Relaxed point defects in AsS (C2/c)

Each is one defect in a periodic cell, named by the atoms that it adds and removes. Nearby atoms may have rearranged, and its site needn't be the most stable one. Unless it was free, the lattice is the bulk crystal's, which may come from another functional.

Ge in place of one As atom (As23GeS24, charge -1), relaxed in r2SCAN+rVV10:
48
Lattice="-9.9557 0 0.0188 -3.0358 -4.6435 -8.6689 -1.9421 -9.287 8.6783" pbc="T T T"
As -10.003 -5.55 -7.517
S -3.307 -4.164 -6.809
S -8.772 -4.131 -6.279
S -10.734 -6.742 -5.778
As -7.274 -5.506 -5.334
As -8.831 -7.575 -4.912
Ge -3.836 -3.097 -4.834
As -4.146 -6.263 -3.743
As -5.718 -8.361 -3.362
As -10.694 -3.739 -3.361
S -12.216 -7.153 -2.856
S -7.238 -2.513 -2.854
S -4.235 -9.759 -2.428
S -9.206 -5.131 -2.403
S -9.662 -9.809 -1.926
S -4.687 -5.163 -1.886
S -6.654 -7.784 -1.393
S -1.675 -3.139 -1.412
As -12.97 -8.364 -1.137
As -8 -3.708 -1.142
As -9.906 -11.404 -0.356
As -4.94 -6.79 -0.357
As -9.926 -2.135 -0.349
As -5.034 -11.807 0.396
As -10.007 -7.147 0.391
As -5.048 -2.506 0.371
As -1.968 -5.545 1.145
As -6.964 -10.253 1.256
S -13.253 -10.78 1.406
S -8.292 -6.142 1.422
S -3.319 -1.495 1.372
S -10.254 -8.754 1.938
S -5.27 -4.105 1.938
S -10.702 -4.146 2.437
S -5.702 -8.845 2.502
S -7.729 -11.476 2.918
S -2.734 -6.743 2.856
As -4.204 -10.267 3.398
As -9.221 -5.536 3.388
As -10.803 -7.595 3.752
As -11.076 -10.943 4.943
As -6.062 -6.342 4.935
As -7.615 -8.409 5.314
S -4.175 -7.154 5.836
S -6.126 -9.773 6.288
S -11.616 -9.809 6.784
S -8.572 -7.783 7.275
As -4.934 -8.349 7.561

Ge in place of one As atom (As23GeS24, charge +1), loosely relaxed in r2SCAN+rVV10:
48
Lattice="-9.9557 0 0.0188 -3.0358 -4.6435 -8.6689 -1.9421 -9.287 8.6783" pbc="T T T"
As -9.879 -5.651 -7.655
S -6.275 -6.214 -7.157
S -2.78 -3.856 -6.633
S -8.782 -4.196 -6.327
S -10.735 -6.822 -5.959
As -7.337 -5.55 -5.279
As -8.899 -7.635 -4.945
As -3.337 -2.629 -4.876
As -4.235 -6.269 -3.968
As -5.807 -8.329 -3.457
S -12.267 -7.106 -3.128
As -10.846 -3.997 -3.13
S -7.559 -2.347 -2.936
S -4.282 -9.684 -2.508
S -9.129 -5.215 -2.361
S -4.721 -5.053 -2.175
S -9.684 -9.763 -1.956
S -6.683 -7.652 -1.49
As -12.977 -8.215 -1.333
As -7.994 -3.671 -1.201
S -1.734 -3.542 -1.11
As -4.94 -6.608 -0.56
As -10.01 -11.328 -0.37
As -10.018 -2.385 -0.162
As -4.821 -11.587 0.4
As -4.889 -2.615 0.407
As -9.972 -7.374 0.498
S -13.058 -10.329 1.001
As -2.101 -6.031 1.207
As -6.861 -10.154 1.254
S -8.406 -6.121 1.463
S -5.204 -4.203 1.976
S -10.04 -8.964 2.108
S -5.802 -8.427 2.152
S -11.083 -4.502 2.51
Ge -3.993 -9.568 2.915
S -7.324 -11.332 3.111
S -2.704 -7.23 3.112
As -9.352 -5.606 3.445
As -10.586 -7.852 3.941
As -6.012 -6.345 4.974
As -11.57 -11.02 5.131
As -7.601 -8.401 5.36
S -4.191 -7.193 5.988
S -6.179 -9.771 6.423
S -12.059 -9.988 7.039
S -8.649 -7.709 7.213
As -5.055 -8.313 7.718

Ge in place of one As atom (As23GeS24, atomic moments summing to 0.6 μB), loosely relaxed in r2SCAN+rVV10:
48
Lattice="-9.9557 0 0.0188 -3.0358 -4.6435 -8.6689 -1.9421 -9.287 8.6783" pbc="T T T"
As -9.94 -5.58 -7.568
S -3.158 -4.096 -6.789
S -8.749 -4.167 -6.282
S -10.738 -6.761 -5.852
As -7.29 -5.553 -5.287
As -8.872 -7.611 -4.928
As -3.71 -2.995 -4.938
As -4.147 -6.297 -3.803
As -5.731 -8.348 -3.392
As -10.735 -3.819 -3.27
S -12.209 -7.149 -2.93
S -7.334 -2.442 -2.849
S -4.239 -9.736 -2.457
S -9.167 -5.156 -2.385
S -4.675 -5.144 -1.976
S -9.692 -9.789 -1.941
S -6.652 -7.745 -1.419
S -1.714 -3.283 -1.306
As -12.955 -8.334 -1.188
As -7.987 -3.704 -1.136
As -9.963 -11.38 -0.375
As -4.921 -6.745 -0.412
As -9.973 -2.219 -0.287
As -4.942 -11.7 0.389
As -10.037 -7.188 0.424
As -4.983 -2.556 0.397
S -13.157 -10.633 1.245
As -2.029 -5.641 1.202
As -6.936 -10.177 1.261
S -8.321 -6.131 1.393
S -3.28 -1.555 1.451
S -10.207 -8.797 1.987
S -5.266 -4.158 1.951
S -5.761 -8.693 2.412
S -10.78 -4.195 2.453
S -7.605 -11.491 2.947
S -2.718 -6.843 2.957
Ge -4.155 -10.104 3.268
As -9.229 -5.531 3.371
As -10.736 -7.626 3.806
As -6.082 -6.345 4.943
As -11.235 -10.962 5.005
As -7.628 -8.422 5.322
S -4.207 -7.166 5.875
S -6.154 -9.777 6.335
S -11.78 -9.863 6.864
S -8.617 -7.765 7.241
As -4.99 -8.332 7.61

Si in place of one As atom (As23S24Si, charge -1), loosely relaxed in r2SCAN+rVV10:
48
Lattice="-9.9557 0 0.0188 -3.0358 -4.6435 -8.6689 -1.9421 -9.287 8.6783" pbc="T T T"
As -10.008 -5.532 -7.545
S -3.367 -4.195 -6.727
S -8.788 -4.12 -6.289
S -10.762 -6.72 -5.81
As -7.303 -5.499 -5.325
As -8.875 -7.558 -4.929
As -3.806 -3.038 -4.865
As -4.188 -6.363 -3.729
As -10.766 -3.713 -3.411
As -5.739 -8.439 -3.318
S -12.237 -7.201 -2.852
S -7.341 -2.32 -2.912
S -9.215 -5.046 -2.469
S -4.235 -9.816 -2.384
S -9.643 -9.81 -1.968
S -4.715 -5.216 -1.894
S -1.735 -3.145 -1.438
S -6.646 -7.83 -1.347
As -8.036 -3.552 -1.234
As -12.965 -8.405 -1.119
As -9.907 -11.374 -0.371
As -10.013 -2.058 -0.421
As -4.928 -6.817 -0.332
As -4.977 -11.845 0.439
As -9.976 -7.13 0.375
As -5.057 -2.497 0.36
As -1.963 -5.564 1.145
As -6.807 -10.199 1.299
S -8.266 -6.108 1.394
S -3.335 -1.494 1.384
S -13.189 -10.932 1.508
S -10.193 -8.754 1.911
S -5.294 -4.093 1.934
S -10.709 -4.15 2.426
S -5.515 -8.922 2.636
S -7.647 -11.451 2.933
S -2.689 -6.786 2.859
Si -4.097 -10.401 3.447
As -9.201 -5.524 3.36
As -10.744 -7.615 3.739
As -11.357 -10.849 4.84
As -6.039 -6.387 4.919
As -7.579 -8.449 5.324
S -4.158 -7.184 5.84
S -6.116 -9.79 6.366
S -11.778 -9.722 6.728
S -8.558 -7.769 7.257
As -4.929 -8.327 7.6

Si in place of one As atom (As23S24Si, charge +1), loosely relaxed in r2SCAN+rVV10:
48
Lattice="-9.9557 0 0.0188 -3.0358 -4.6435 -8.6689 -1.9421 -9.287 8.6783" pbc="T T T"
S -8.794 -4.373 -6.434
S -2.5 -3.346 -6.171
S -10.804 -6.946 -6.053
As -7.413 -5.737 -5.327
As -9.017 -7.772 -4.958
As -4.306 -6.405 -4.283
As -5.884 -8.362 -3.483
S -12.342 -7.163 -3.344
As -10.937 -4.077 -3.135
S -7.583 -2.528 -2.996
S -4.736 -4.965 -2.651
S -4.366 -9.628 -2.413
S -9.233 -5.337 -2.409
S -9.557 -9.811 -1.935
S -6.698 -7.462 -1.585
As -13.033 -8.037 -1.436
S -11.728 -12.189 -1.211
As -8.024 -3.846 -1.24
S -1.753 -3.638 -1.075
As -4.931 -6.304 -0.858
As -9.919 -11.259 -0.259
As -9.993 -2.51 -0.148
As -4.96 -2.883 0.403
As -4.674 -11.512 0.578
As -9.945 -7.474 0.613
As -6.852 -1.197 0.914
S -12.911 -10.107 1.019
As -6.694 -9.979 1.242
As -2.111 -6.141 1.278
S -8.421 -6.153 1.531
S -3.307 -1.844 1.496
S -5.597 -8.091 1.819
S -5.307 -4.409 2.024
S -9.958 -9.037 2.271
Si -3.932 -9.146 2.601
S -11.133 -4.618 2.602
S -2.724 -7.36 3.206
S -6.974 -10.714 3.341
As -9.349 -5.657 3.53
As -4.844 -11.021 4.027
As -10.495 -7.949 4.1
As -11.578 -11.12 5.133
As -6.063 -6.543 5.051
As -7.782 -8.448 5.637
S -4.277 -7.502 6.018
S -6.457 -9.863 6.797
S -12.01 -10.097 7.071
As -5.129 -8.423 7.877

Si in place of one As atom (As23S24Si, atomic moments summing to 0.5 μB), loosely relaxed in r2SCAN+rVV10:
48
Lattice="-9.9557 0 0.0188 -3.0358 -4.6435 -8.6689 -1.9421 -9.287 8.6783" pbc="T T T"
As -9.945 -5.631 -7.564
S -6.313 -6.129 -7.198
S -3.081 -4.176 -6.756
S -8.818 -4.175 -6.259
S -10.733 -6.831 -5.856
As -7.332 -5.529 -5.269
Si -3.671 -2.928 -5.131
As -8.857 -7.636 -4.921
As -4.22 -6.254 -3.766
As -5.72 -8.37 -3.402
As -10.716 -3.764 -3.338
S -12.262 -7.044 -2.872
S -7.284 -2.469 -2.789
S -4.198 -9.713 -2.451
S -9.208 -5.13 -2.392
S -9.747 -9.799 -1.92
S -4.807 -5.115 -1.947
S -6.683 -7.798 -1.435
S -1.739 -3.193 -1.403
As -12.995 -8.264 -1.155
As -8.056 -3.692 -1.092
As -9.979 -11.393 -0.353
As -5.01 -6.737 -0.394
As -10.021 -2.154 -0.327
As -4.894 -11.8 0.407
As -9.96 -7.203 0.412
As -4.938 -2.536 0.397
As -1.957 -5.64 1.144
As -6.928 -10.321 1.243
S -13.175 -10.657 1.391
S -8.266 -6.143 1.423
S -10.162 -8.788 1.997
S -5.189 -4.143 1.95
S -10.732 -4.18 2.407
S -5.761 -8.81 2.452
S -2.693 -6.816 2.89
S -7.608 -11.595 2.955
As -4.184 -10.136 3.367
As -9.214 -5.517 3.376
As -10.736 -7.607 3.792
As -11.121 -10.949 4.987
As -6.107 -6.322 4.953
As -7.635 -8.42 5.328
S -4.216 -7.119 5.871
S -6.133 -9.767 6.309
S -11.739 -9.82 6.804
S -8.621 -7.804 7.267
As -4.982 -8.311 7.592

Ru in place of one As atom (As23RuS24, charge -1), loosely relaxed in r2SCAN+rVV10:
48
Lattice="-9.9557 0 0.0188 -3.0358 -4.6435 -8.6689 -1.9421 -9.287 8.6783" pbc="T T T"
As -10.054 -5.495 -7.553
S -6.371 -5.678 -7.433
S -2.856 -3.975 -6.544
S -8.99 -3.999 -6.254
S -10.646 -6.828 -5.843
As -7.313 -5.231 -5.431
As -8.64 -7.465 -5.072
As -3.373 -2.623 -4.8
As -4.135 -6.282 -3.794
As -5.87 -8.156 -3.379
S -8.109 -2.112 -3.363
As -11.126 -4.229 -2.96
S -12.316 -7.289 -2.815
S -9.13 -5.198 -2.546
S -4.561 -9.672 -2.309
S -4.634 -5.023 -2.027
S -10.383 -10.021 -1.823
As -7.965 -3.51 -1.643
S -6.847 -7.456 -1.465
S -10.42 -0.893 -1.374
As -3.288 -8.317 -1.06
S -1.644 -3.929 -0.805
As -9.736 -11.761 -0.552
As -5.098 -6.551 -0.411
As -9.888 -2.631 -0.106
As -4.974 -2.176 0.221
As -10.175 -7.333 0.516
As -4.466 -11.692 0.568
As -6.509 -10.197 1.145
S -8.694 -5.891 1.395
S -12.863 -10.533 1.622
As -2.416 -6.586 1.684
S -4.992 -3.87 1.717
S -9.674 -8.988 1.939
S -5.402 -8.641 2.368
S -1.535 -4.833 2.742
S -7.299 -11.355 2.872
As -9.515 -5.642 3.476
S -2.448 -7.866 3.599
Ru -3.828 -9.865 3.699
As -10.169 -8.132 3.931
As -7.155 -8.502 4.846
As -6.653 -5.953 4.8
As -12.336 -11.094 5.228
S -4.514 -6.071 5.373
S -5.141 -9.333 5.596
S -7.966 -8.587 6.991
As -4.457 -7.596 6.982

Ru in place of one As atom (As23RuS24, charge -2, atomic moments summing to 0.7 μB), loosely relaxed in r2SCAN+rVV10:
48
Lattice="-9.9557 0 0.0188 -3.0358 -4.6435 -8.6689 -1.9421 -9.287 8.6783" pbc="T T T"
As -9.953 -5.628 -7.612
S -6.319 -6.164 -7.166
S -2.834 -3.894 -6.597
S -8.835 -4.145 -6.346
S -10.764 -6.787 -5.873
As -7.357 -5.459 -5.281
As -8.892 -7.556 -4.904
As -4.196 -6.358 -3.856
S -7.901 -2.008 -3.44
As -5.755 -8.413 -3.348
As -11.063 -3.974 -3.184
S -12.279 -7.184 -2.935
S -9.118 -5.005 -2.529
S -4.261 -9.757 -2.349
S -4.745 -5.132 -2.092
S -9.894 -9.792 -2.011
As -7.975 -3.272 -1.666
S -6.716 -7.709 -1.431
As -13.015 -8.304 -1.088
S -1.714 -3.509 -1.084
As -8.094 -12.788 -0.839
As -10.18 -11.311 -0.37
As -5.001 -6.681 -0.411
As -9.979 -2.178 -0.373
As -4.706 -11.759 0.363
As -4.942 -2.576 0.421
As -9.901 -7.298 0.459
S -12.956 -10.503 1.085
As -6.611 -10.156 1.155
As -2.092 -6.213 1.351
S -8.392 -5.931 1.384
S -9.696 -8.905 2.023
S -5.216 -4.146 2.021
S -5.36 -8.582 2.185
S -11.134 -4.574 2.58
S -7.147 -11.23 3.018
Ru -3.563 -9.733 3.21
S -2.523 -7.579 3.219
As -9.289 -5.554 3.418
As -5.026 -11.642 3.801
As -10.315 -7.895 3.893
As -12.212 -10.866 4.851
As -6.055 -6.39 4.978
As -7.475 -8.55 5.357
S -4.221 -7.031 6.081
S -6 -9.744 6.547
S -12.267 -9.826 6.875
S -8.664 -7.857 7.15

Ru in place of one As atom (As23RuS24, atomic moments summing to 0.8 μB), loosely relaxed in r2SCAN+rVV10:
48
Lattice="-9.9557 0 0.0188 -3.0358 -4.6435 -8.6689 -1.9421 -9.287 8.6783" pbc="T T T"
As -10.011 -5.659 -7.491
S -6.347 -6.018 -7.229
S -2.802 -3.949 -6.608
S -8.927 -4.147 -6.234
S -10.739 -6.854 -5.736
As -7.339 -5.409 -5.296
As -8.792 -7.551 -4.863
As -4.078 -6.298 -3.774
As -5.891 -8.097 -3.376
S -8.074 -2.114 -3.413
As -11.136 -4.164 -2.951
S -12.302 -7.295 -2.688
S -9.161 -5.153 -2.525
S -4.627 -9.624 -2.28
S -4.615 -4.967 -2.075
S -10.437 -10.151 -1.692
As -7.96 -3.482 -1.65
S -6.882 -7.351 -1.483
S -10.349 -0.805 -1.424
As -3.394 -8.273 -0.984
S -1.654 -3.8 -0.808
As -9.657 -11.888 -0.503
As -5.14 -6.44 -0.428
As -9.862 -2.548 -0.125
As -4.976 -2.482 0.435
As -4.417 -11.704 0.485
As -10.173 -7.207 0.463
As -6.439 -10.184 1.013
S -8.699 -5.765 1.35
As -2.411 -6.467 1.636
S -12.771 -10.67 1.738
S -9.653 -8.885 1.862
S -5.161 -4.092 2.006
S -5.336 -8.629 2.22
S -7.268 -11.349 2.718
S -1.554 -4.732 2.729
As -9.52 -5.529 3.429
S -2.42 -7.789 3.529
Ru -3.785 -9.835 3.576
As -5.328 -11.879 3.785
As -10.14 -8.04 3.858
As -7.169 -8.587 4.921
As -6.765 -6.01 4.896
As -12.263 -11.054 5.221
S -4.592 -6.038 5.353
S -5.078 -9.298 5.541
As -4.39 -7.571 6.935
S -7.875 -8.751 7.058

Ru in place of one As atom (As23RuS24, charge -3), loosely relaxed in r2SCAN+rVV10:
48
Lattice="-9.9557 0 0.0188 -3.0358 -4.6435 -8.6689 -1.9421 -9.287 8.6783" pbc="T T T"
As -10.07 -5.536 -7.531
S -6.401 -5.821 -7.302
S -3.249 -4.133 -6.596
S -8.999 -4.051 -6.233
S -10.708 -6.828 -5.797
As -7.372 -5.296 -5.31
As -8.746 -7.502 -4.962
As -3.749 -2.886 -4.718
As -4.051 -6.368 -3.503
As -5.672 -8.404 -3.274
As -10.937 -3.791 -3.246
S -6.925 -2.427 -2.724
S -12.171 -7.345 -2.647
S -9.237 -5.073 -2.45
S -4.26 -9.911 -2.379
S -9.698 -9.927 -1.948
S -4.61 -5.331 -1.616
S -6.646 -7.907 -1.304
As -7.897 -3.573 -1.254
S -1.708 -3.123 -1.205
As -12.981 -8.644 -0.973
As -9.711 -11.646 -0.474
As -9.869 -2.005 -0.446
As -4.924 -7.039 -0.158
As -9.864 -7.014 0.274
As -4.995 -2.301 0.306
As -4.915 -11.762 0.612
As -1.88 -5.465 1.032
As -7.044 -10.347 1.294
S -8.23 -6.101 1.499
S -10.23 -8.726 1.705
S -13.39 -10.56 1.752
S -5.095 -3.953 1.849
S -10.701 -4.152 2.483
S -5.952 -8.841 2.61
S -2.737 -6.781 2.626
S -7.789 -11.626 2.903
As -9.301 -5.654 3.428
As -10.895 -7.755 3.585
Ru -4.483 -10.153 3.899
As -12.181 -10.832 4.646
As -6.157 -6.284 4.787
As -7.501 -8.454 5.029
S -4.129 -6.998 5.531
S -5.704 -9.809 5.798
S -11.687 -9.759 6.631
S -8.3 -8.152 7.184
As -4.671 -8.309 7.258

Ru in place of one As atom (As23RuS24, charge +1), relaxed in r2SCAN+rVV10:
48
Lattice="-9.9557 0 0.0188 -3.0358 -4.6435 -8.6689 -1.9421 -9.287 8.6783" pbc="T T T"
S -8.611 -4.29 -6.484
S -2.522 -3.657 -6.245
S -10.632 -6.845 -5.95
As -7.166 -5.643 -5.429
As -8.768 -7.676 -5.015
As -3.611 -2.714 -4.452
As -4.196 -6.529 -3.801
As -10.669 -4.365 -3.405
As -5.772 -8.542 -3.291
S -7.652 -2.18 -3.152
S -12.229 -7.37 -2.942
S -4.268 -9.929 -2.381
S -8.927 -5.111 -2.223
S -9.477 -9.747 -1.989
S -4.682 -5.305 -2.002
S -1.835 -3.564 -1.599
S -11.604 -12.234 -1.292
S -6.598 -7.899 -1.295
As -8.213 -3.216 -1.251
As -12.95 -8.509 -1.176
As -10.446 -1.986 -0.851
As -4.844 -6.856 -0.393
As -9.798 -11.246 -0.347
As -4.884 -2.718 0.287
As -10.009 -7.269 0.407
As -4.418 -11.356 0.957
As -6.802 -1.092 0.966
As -1.873 -5.543 1.106
As -6.791 -10.414 1.273
S -3.177 -1.7 1.324
S -8.211 -6.328 1.357
S -5.181 -4.265 1.884
S -10.319 -8.775 2.049
S -10.503 -4.111 2.229
S -3.769 -9.499 2.389
S -5.677 -8.783 2.702
S -7.443 -11.671 2.91
S -2.621 -6.525 2.972
As -9.091 -5.522 3.259
As -10.725 -7.474 3.824
As -11.528 -11.46 4.389
Ru -4.681 -9.766 4.56
As -6.191 -6.33 4.856
As -7.803 -8.282 5.422
S -4.311 -7.424 5.581
S -12.583 -10.067 5.813
S -6.237 -9.714 6.331
As -4.972 -8.274 7.591

N in place of one S atom (As24NS23, charge -1), loosely relaxed in r2SCAN+rVV10:
48
Lattice="-9.9557 0 0.0188 -3.0358 -4.6435 -8.6689 -1.9421 -9.287 8.6783" pbc="T T T"
As -10.06 -5.456 -7.499
S -6.407 -6.135 -7.26
N -3.102 -3.934 -6.891
S -8.79 -4.088 -6.249
S -10.817 -6.644 -5.771
As -7.328 -5.501 -5.306
As -3.585 -3.388 -5.275
As -8.932 -7.526 -4.916
As -4.226 -6.376 -3.746
As -5.771 -8.455 -3.29
As -10.685 -3.76 -3.316
S -12.266 -7.212 -2.878
S -7.253 -2.472 -2.828
S -4.264 -9.832 -2.366
S -9.175 -5.095 -2.327
S -9.625 -9.821 -1.964
S -4.723 -5.211 -1.907
S -1.679 -3.126 -1.386
S -6.66 -7.829 -1.316
As -12.983 -8.409 -1.127
As -8.006 -3.623 -1.077
As -9.878 -11.396 -0.375
As -4.937 -6.806 -0.327
As -9.96 -2.046 -0.336
As -10.013 -7.152 0.394
As -5.125 -2.45 0.388
As -4.902 -12.032 0.464
As -6.889 -10.4 1.181
As -1.988 -5.56 1.154
S -13.173 -10.745 1.399
S -8.31 -6.118 1.416
S -10.221 -8.754 1.95
S -5.381 -4.061 1.938
S -10.742 -4.144 2.443
S -5.741 -8.946 2.5
S -7.568 -11.686 2.842
S -2.74 -6.776 2.861
As -4.161 -10.317 3.361
As -9.238 -5.52 3.384
As -10.793 -7.599 3.759
As -6.041 -6.38 4.909
As -11.102 -10.955 4.954
As -7.6 -8.43 5.313
S -4.17 -7.214 5.812
S -6.133 -9.805 6.302
S -11.658 -9.765 6.754
S -8.557 -7.763 7.259
As -4.933 -8.376 7.561

N in place of one S atom (As24NS23, charge +1), loosely relaxed in r2SCAN+rVV10:
48
Lattice="-9.9557 0 0.0188 -3.0358 -4.6435 -8.6689 -1.9421 -9.287 8.6783" pbc="T T T"
As -10.016 -5.58 -7.442
S -6.38 -6.163 -7.235
S -8.783 -4.174 -6.187
S -10.771 -6.778 -5.727
As -7.299 -5.571 -5.258
As -3.71 -3.022 -5.199
As -8.869 -7.625 -4.882
As -4.11 -6.387 -3.796
As -5.737 -8.383 -3.356
As -10.718 -3.737 -3.3
S -7.258 -2.523 -2.924
S -12.207 -7.244 -2.824
S -9.222 -5.115 -2.367
S -4.295 -9.778 -2.336
S -4.655 -5.141 -2.031
S -9.754 -9.912 -1.777
S -6.696 -7.694 -1.434
S -1.674 -3.093 -1.359
As -7.99 -3.68 -1.154
As -13.038 -8.34 -1.083
As -4.972 -6.678 -0.428
As -9.89 -11.623 -0.322
As -9.899 -2.071 -0.343
As -5.095 -11.585 0.253
As -10.033 -7.174 0.344
As -5.068 -2.529 0.412
As -6.956 -10.03 1.119
As -1.984 -5.573 1.133
S -8.305 -6.206 1.381
S -13.374 -11.196 1.713
N -4.631 -12.519 1.858
S -10.305 -8.81 1.874
S -5.311 -4.136 1.955
S -10.708 -4.194 2.429
S -5.732 -8.717 2.508
S -7.57 -11.581 2.615
S -2.751 -6.784 2.844
As -9.232 -5.605 3.347
As -10.826 -7.654 3.715
As -4.501 -10.046 3.774
As -11.105 -10.967 4.933
As -6.137 -6.265 4.997
As -7.641 -8.41 5.259
S -4.201 -7.113 5.822
S -6.073 -9.827 6.066
S -11.61 -9.782 6.752
S -8.523 -8.042 7.293
As -4.884 -8.435 7.465

N in place of one S atom (As24NS23, atomic moments summing to 0.6 μB), loosely relaxed in r2SCAN+rVV10:
48
Lattice="-9.9557 0 0.0188 -3.0358 -4.6435 -8.6689 -1.9421 -9.287 8.6783" pbc="T T T"
As -10.025 -5.479 -7.499
S -6.389 -6.144 -7.227
N -3.09 -3.992 -6.904
S -8.779 -4.118 -6.213
S -10.808 -6.68 -5.794
As -7.324 -5.537 -5.267
As -3.565 -3.374 -5.315
As -8.932 -7.572 -4.934
As -4.164 -6.313 -3.752
As -5.734 -8.391 -3.356
As -10.723 -3.765 -3.281
S -12.216 -7.162 -2.881
S -7.283 -2.446 -2.834
S -4.237 -9.776 -2.422
S -9.182 -5.106 -2.359
S -9.627 -9.825 -1.922
S -4.697 -5.153 -1.929
S -6.656 -7.781 -1.388
S -1.69 -3.17 -1.33
As -12.958 -8.37 -1.159
As -8.006 -3.653 -1.102
As -9.88 -11.426 -0.365
As -4.927 -6.777 -0.383
As -9.963 -2.106 -0.284
As -10.025 -7.142 0.376
As -5.091 -2.456 0.39
As -4.902 -12.038 0.504
As -6.933 -10.375 1.239
As -1.994 -5.56 1.163
S -13.135 -10.74 1.34
S -8.313 -6.113 1.385
S -10.22 -8.747 1.94
S -5.364 -4.088 1.914
S -5.751 -8.872 2.448
S -10.736 -4.142 2.439
S -7.574 -11.691 2.879
S -2.724 -6.774 2.886
As -4.155 -10.245 3.257
As -9.219 -5.511 3.364
As -10.765 -7.589 3.761
As -6.042 -6.354 4.937
As -11.156 -10.945 5.001
As -7.611 -8.421 5.325
S -4.165 -7.208 5.818
S -6.133 -9.808 6.279
S -11.707 -9.788 6.825
S -8.567 -7.781 7.27
As -4.935 -8.387 7.552

Co in place of one As atom (As23CoS24, charge -2, atomic moments summing to 1.8 μB), loosely relaxed in r2SCAN+rVV10:
48
Lattice="-9.9557 0 0.0188 -3.0358 -4.6435 -8.6689 -1.9421 -9.287 8.6783" pbc="T T T"
S -6.423 -5.878 -7.356
As -10.113 -5.529 -7.423
S -3.262 -4.221 -6.562
S -8.939 -4.084 -6.163
S -10.705 -6.837 -5.702
As -7.311 -5.388 -5.335
As -8.72 -7.565 -4.945
As -4.039 -3.095 -4.766
As -4.154 -6.334 -3.663
As -10.847 -3.634 -3.354
As -5.683 -8.454 -3.309
S -7.36 -2.385 -2.936
S -12.238 -7.169 -2.687
S -9.284 -5.02 -2.423
S -4.201 -9.826 -2.317
S -9.997 -9.949 -2
S -4.794 -5.209 -1.852
S -6.696 -7.871 -1.383
S -1.756 -3.104 -1.351
As -8.056 -3.607 -1.194
As -13.025 -8.397 -0.986
As -9.956 -11.641 -0.514
As -5.042 -6.838 -0.283
As -9.986 -2.083 -0.319
As -9.828 -7.087 0.319
As -5.089 -2.307 0.335
As -4.608 -11.78 0.767
As -1.945 -5.701 1.093
As -6.816 -10.329 1.173
S -8.23 -5.915 1.358
S -9.893 -8.732 1.833
S -5.147 -3.987 1.836
S -13.148 -10.714 2.087
S -10.834 -4.19 2.401
S -5.862 -8.808 2.503
S -7.787 -11.624 2.728
S -2.577 -6.991 2.784
As -9.213 -5.443 3.328
As -10.562 -7.672 3.67
Co -4.677 -10.345 3.774
As -6.169 -6.282 4.814
As -11.254 -10.835 4.964
As -7.399 -8.551 4.968
S -5.659 -9.832 5.701
S -4.209 -6.871 5.752
S -11.727 -9.73 6.844
S -8.382 -8.286 7.067
As -4.822 -8.225 7.394

Co in place of one As atom (As23CoS24), loosely relaxed in r2SCAN+rVV10:
48
Lattice="-9.9557 0 0.0188 -3.0358 -4.6435 -8.6689 -1.9421 -9.287 8.6783" pbc="T T T"
As -10.054 -5.714 -7.565
S -8.682 -4.272 -6.512
S -2.983 -3.878 -6.334
S -10.731 -6.719 -5.7
As -7.221 -5.641 -5.489
As -8.838 -7.601 -4.879
As -4.124 -3.002 -4.561
As -10.509 -3.341 -4.026
As -3.981 -6.543 -3.748
As -5.742 -8.439 -3.439
S -12.15 -7.627 -2.879
S -7.201 -2.706 -2.665
S -4.429 -10.016 -2.542
S -1.904 -2.334 -2.483
S -9.757 -4.805 -2.368
S -9.079 -9.996 -1.874
S -4.384 -5.379 -1.891
S -6.602 -7.771 -1.475
S -11.541 -12.194 -1.175
As -13.035 -8.796 -1.205
As -8.569 -3.455 -1.047
As -10.272 -1.5 -0.948
As -4.809 -7.001 -0.404
As -9.631 -11.466 -0.27
As -10.023 -7.086 0.08
As -5.208 -2.796 0.354
As -1.867 -5.378 0.906
S -8.235 -6.258 1.144
S -3.398 -1.803 1.236
As -4.282 -11.268 1.384
As -6.639 -10.111 1.503
S -10.375 -8.72 1.575
S -5.417 -4.268 2.023
S -10.499 -4.097 2.197
S -2.703 -6.566 2.603
S -7.715 -11.653 2.712
As -9.108 -5.614 3.107
S -3.379 -10.321 3.219
S -6.053 -8.904 3.27
As -10.816 -7.552 3.427
As -10.54 -10.904 4.644
Co -4.97 -10.171 4.759
As -6.013 -6.521 4.901
As -7.863 -8.198 5.387
S -4.277 -7.939 5.556
S -11.264 -9.468 6.243
S -6.56 -9.867 6.34
As -5.039 -8.693 7.559

Co in place of one As atom (As23CoS24, charge -1, atomic moments summing to 0.9 μB), loosely relaxed in r2SCAN+rVV10:
48
Lattice="-9.9557 0 0.0188 -3.0358 -4.6435 -8.6689 -1.9421 -9.287 8.6783" pbc="T T T"
As -9.956 -5.561 -7.584
S -8.69 -4.1 -6.482
S -3.093 -4.162 -6.436
S -10.595 -6.704 -5.749
As -7.128 -5.431 -5.563
As -8.635 -7.502 -5.026
As -3.766 -3.038 -4.6
As -4.137 -6.406 -3.612
As -5.735 -8.444 -3.242
As -10.967 -4.142 -3.037
S -8.844 -4.906 -2.925
S -12.227 -7.309 -2.698
S -4.284 -9.87 -2.275
As -7.738 -3.059 -2.315
S -10.009 -9.875 -2.047
S -4.658 -5.253 -1.773
S -10.347 -0.747 -1.378
S -6.696 -7.828 -1.296
As -13.024 -8.5 -0.968
S -11.146 -3.857 -0.84
As -10.097 -11.572 -0.57
As -9.401 -2.483 -0.385
As -4.971 -6.879 -0.231
As -5.017 -2.48 0.227
As -9.957 -7.029 0.373
As -4.598 -11.714 0.879
S -3.24 -1.47 1.131
S -8.333 -5.809 1.32
As -2.053 -5.765 1.288
As -6.762 -10.316 1.398
S -5.187 -4.066 1.809
S -9.891 -8.671 1.892
S -13.197 -10.602 2.244
S -10.936 -4.18 2.527
S -5.722 -8.81 2.711
S -7.585 -11.628 3.019
S -2.559 -7.022 3.041
As -9.217 -5.355 3.341
As -10.469 -7.606 3.772
Co -4.475 -10.156 4.036
S -10.41 -10.978 4.764
As -6.166 -6.197 4.795
As -7.439 -8.445 4.877
As -12.614 -10.919 5.243
S -5.788 -9.729 5.825
S -4.24 -6.846 5.802
S -8.49 -8.207 6.972
As -4.923 -8.173 7.419
